Relaxed crystal structures

Ti2TaPbC2 (P63/mmc), relaxed in r2SCAN:
{"group": "P6_3/mmc", "cell": {"a": 3.202, "c": 18.907}, "sites": [["Ta", "2a", 0, 0, 0], ["Pb", "2b", 0, 0, 0.25], ["Ti", "4f", "1/3", "2/3", 0.1231], ["C", "4f", "2/3", "1/3", 0.0692]]}

Ti2TaC2Bi (P63/mmc), relaxed in r2SCAN:
{"group": "P6_3/mmc", "cell": {"a": 3.252, "c": 18.523}, "sites": [["Ta", "2a", 0, 0, 0], ["Bi", "2b", 0, 0, 0.25], ["Ti", "4f", "1/3", "2/3", 0.1227], ["C", "4f", "2/3", "1/3", 0.07]]}

HfTi2C2Bi (P63/mmc), relaxed in r2SCAN:
{"group": "P6_3/mmc", "cell": {"a": 3.275, "c": 19.015}, "sites": [["Hf", "2a", 0, 0, 0], ["Bi", "2b", 0, 0, 0.25], ["Ti", "4f", "1/3", "2/3", 0.1253], ["C", "4f", "2/3", "1/3", 0.0736]]}

Ti2Ta2C2Bi (P63/mmc), relaxed in r2SCAN:
{"group": "P6_3/mmc", "cell": {"a": 3.186, "c": 23.597}, "sites": [["Ta", "4f", "1/3", "2/3", 0.052], ["C", "4e", 0, 0, 0.1034], ["Ti", "4f", "2/3", "1/3", 0.1502], ["Bi", "2c", "1/3", "2/3", 0.25]]}

Ti2CBi (R-3m), relaxed in r2SCAN:
{"group": "R-3m", "cell": {"a": 3.288, "c": 20.666}, "sites": [["Ti", "6c", 0, 0, 0.2839], ["C", "3a", 0, 0, 0], ["Bi", "3b", 0, 0, 0.5]]}

Hf3Ti3C4Bi2 (P3m1), relaxed in r2SCAN:
{"group": "P3m1", "cell": {"a": 3.305, "c": 19.121}, "sites": [["Hf", "1a", 0, 0, 0], ["C", "1c", "2/3", "1/3", 0.0728], ["Ti", "1b", "1/3", "2/3", 0.1239], ["Bi", "1a", 0, 0, 0.2465], ["Ti", "1b", "1/3", "2/3", 0.3689], ["C", "1c", "2/3", "1/3", 0.4203], ["Hf", "1a", 0, 0, 0.4927], ["C", "1b", "1/3", "2/3", 0.5654], ["Hf", "1c", "2/3", "1/3", 0.6248], ["Bi", "1a", 0, 0, 0.754], ["Ti", "1c", "2/3", "1/3", 0.8762], ["C", "1b", "1/3", "2/3", 0.9272]]}

Ti2Ta2C2Sb (P63/mmc), relaxed in r2SCAN:
{"group": "P6_3/mmc", "cell": {"a": 3.162, "c": 23.133}, "sites": [["Ta", "4f", "1/3", "2/3", 0.0529], ["C", "4e", 0, 0, 0.1056], ["Ti", "4f", "2/3", "1/3", 0.1549], ["Sb", "2c", "1/3", "2/3", 0.25]]}

Ti6Ta3Sn4C6 (R-3m), relaxed in r2SCAN:
{"group": "R-3m", "cell": {"a": 3.174, "c": 92.133}, "sites": [["Ta", "3a", 0, 0, 0], ["C", "6c", 0, 0, 0.3476], ["Ti", "6c", 0, 0, 0.6924], ["Sn", "6c", 0, 0, 0.0508], ["Ti", "6c", 0, 0, 0.7425], ["C", "6c", 0, 0, 0.4207], ["Ta", "6c", 0, 0, 0.1016], ["C", "6c", 0, 0, 0.7825], ["Ti", "6c", 0, 0, 0.4608], ["Sn", "6c", 0, 0, 0.1523]]}

Ti4Ta2Sn3C4 (P-6m2), relaxed in LDA:
{"group": "P-6m2", "cell": {"a": 3.133, "c": 21.161}, "sites": [["Sn", "1a", 0, 0, 0], ["Ti", "2h", "1/3", "2/3", 0.1072], ["C", "2i", "2/3", "1/3", 0.1566], ["Ta", "2g", 0, 0, 0.2179], ["C", "2h", "1/3", "2/3", 0.2792], ["Ti", "2i", "2/3", "1/3", 0.3289], ["Sn", "2g", 0, 0, 0.4332]]}

Ti4C3N (R-3m), relaxed in LDA:
{"group": "R-3m", "cell": {"a": 2.999, "c": 29.34}, "sites": [["Ti", "6c", 0, 0, 0.1245], ["Ti", "6c", 0, 0, 0.3747], ["C", "3a", 0, 0, 0], ["C", "6c", 0, 0, 0.2489], ["N", "3b", 0, 0, 0.5]]}

Ti12Ta6Sn5C12Sb4 (P-62m), relaxed in r2SCAN:
{"group": "P-62m", "cell": {"a": 5.526, "c": 21.773}, "sites": [["Sn", "1a", 0, 0, 0], ["Sb", "2c", "1/3", "2/3", 0], ["Ti", "6i", 0.3342, 0, 0.1035], ["C", "6i", 0.667, 0, 0.1516], ["Ta", "2e", 0, 0, 0.2113], ["Ta", "4h", "1/3", "2/3", 0.2113], ["C", "6i", 0.3333, 0, 0.2716], ["Ti", "6i", 0.6673, 0, 0.3195], ["Sb", "2e", 0, 0, 0.4221], ["Sn", "4h", "1/3", "2/3", 0.4294]]}

TiTa2Sn2C2 (P-3m1), relaxed in r2SCAN:
{"group": "P-3m1", "cell": {"a": 3.162, "c": 13.397}, "sites": [["Ti", "1a", 0, 0, 0], ["C", "2d", "2/3", "1/3", 0.0951], ["Ta", "2d", "1/3", "2/3", 0.1784], ["Sn", "2c", 0, 0, 0.3657]]}

Ti5Ta4Sn4C6 (P3m1), relaxed in PBEsol:
{"group": "P3m1", "cell": {"a": 3.15, "c": 31.129}, "sites": [["Sn", "1a", 0, 0, 0.048], ["Ti", "1b", "1/3", "2/3", 0.1222], ["C", "1c", "2/3", "1/3", 0.1559], ["Ta", "1a", 0, 0, 0.198], ["C", "1b", "1/3", "2/3", 0.2398], ["Ti", "1c", "2/3", "1/3", 0.2737], ["Sn", "1a", 0, 0, 0.3475], ["Ti", "1c", "2/3", "1/3", 0.4212], ["C", "1b", "1/3", "2/3", 0.4551], ["Ta", "1a", 0, 0, 0.497], ["C", "1c", "2/3", "1/3", 0.5389], ["Ti", "1b", "1/3", "2/3", 0.5728], ["Sn", "1a", 0, 0, 0.6466], ["Ti", "1b", "1/3", "2/3", 0.7204], ["C", "1c", "2/3", "1/3", 0.7545], ["Ta", "1a", 0, 0, 0.7966], ["C", "1b", "1/3", "2/3", 0.8384], ["Ta", "1c", "2/3", "1/3", 0.8749], ["Sn", "1a", 0, 0, 0.9518]]}

Ti11Ta7Sn9C12 (P31m), relaxed in r2SCAN:
{"group": "P31m", "cell": {"a": 5.509, "c": 21.533}, "sites": [["Ti", "1a", 0, 0, 0], ["Ti", "2b", "1/3", "2/3", 0.0001], ["Ti", "2b", "1/3", "2/3", 0.3438], ["Ti", "3c", 0.3331, 0, 0.5653], ["Ti", "3c", 0.3333, 0, 0.7799], ["Ta", "1a", 0, 0, 0.3435], ["Ta", "3c", 0.6648, 0, 0.4551], ["Ta", "3c", 0.6666, 0, 0.8898], ["Sn", "3c", 0.6624, 0, 0.2383], ["Sn", "3c", 0.6673, 0, 0.1047], ["Sn", "3c", 0.6667, 0, 0.6726], ["C", "1a", 0, 0, 0.5158], ["C", "1a", 0, 0, 0.8291], ["C", "2b", "1/3", "2/3", 0.5162], ["C", "2b", "1/3", "2/3", 0.8291], ["C", "3c", 0.3334, 0, 0.9505], ["C", "3c", 0.3351, 0, 0.3945]]}

Ti11Ta7Sn9C12 (Cm), relaxed in r2SCAN:
{"group": "Cm", "cell": {"a": 5.506, "b": 9.534, "c": 21.541, "beta": 89.98}, "sites": [["Sn", "2a", 0.3333, 0, 0], ["Sn", "4b", 0.3352, 0.3327, 0.0002], ["Ta", "2a", 0.6647, 0, 0.1078], ["Ti", "4b", 0.6686, 0.3348, 0.1079], ["C", "2a", 0.0036, 0, 0.1583], ["C", "4b", -0.001, 0.3335, 0.1581], ["Ti", "2a", 0.3343, 0, 0.2184], ["Ta", "4b", 0.3343, 0.3313, 0.2184], ["C", "2a", 0.665, 0, 0.2784], ["C", "4b", 0.6696, 0.3336, 0.2785], ["Ta", "2a", 0.0036, 0, 0.3293], ["Ti", "4b", 0.0002, 0.3347, 0.3291], ["Sn", "2a", 0.3387, 0, 0.4346], ["Sn", "4b", 0.3325, 0.3312, 0.4344], ["Sn", "2a", 0.3343, 0, 0.5682], ["Sn", "4b", 0.3351, 0.3336, 0.5681], ["Ti", "2a", 0.0019, 0, 0.6729], ["Ti", "4b", 0.0019, 0.3333, 0.6728], ["C", "2a", 0.6683, 0, 0.7224], ["C", "4b", 0.6684, 0.3333, 0.7224], ["Ta", "2a", 0.3348, 0, 0.7831], ["Ta", "4b", 0.3349, 0.3332, 0.7831], ["C", "2a", 0.0016, 0, 0.8438], ["C", "4b", 0.0014, 0.3333, 0.8438], ["Ti", "2a", 0.668, 0, 0.8928], ["Ti", "4b", 0.6681, 0.3333, 0.8932]]}
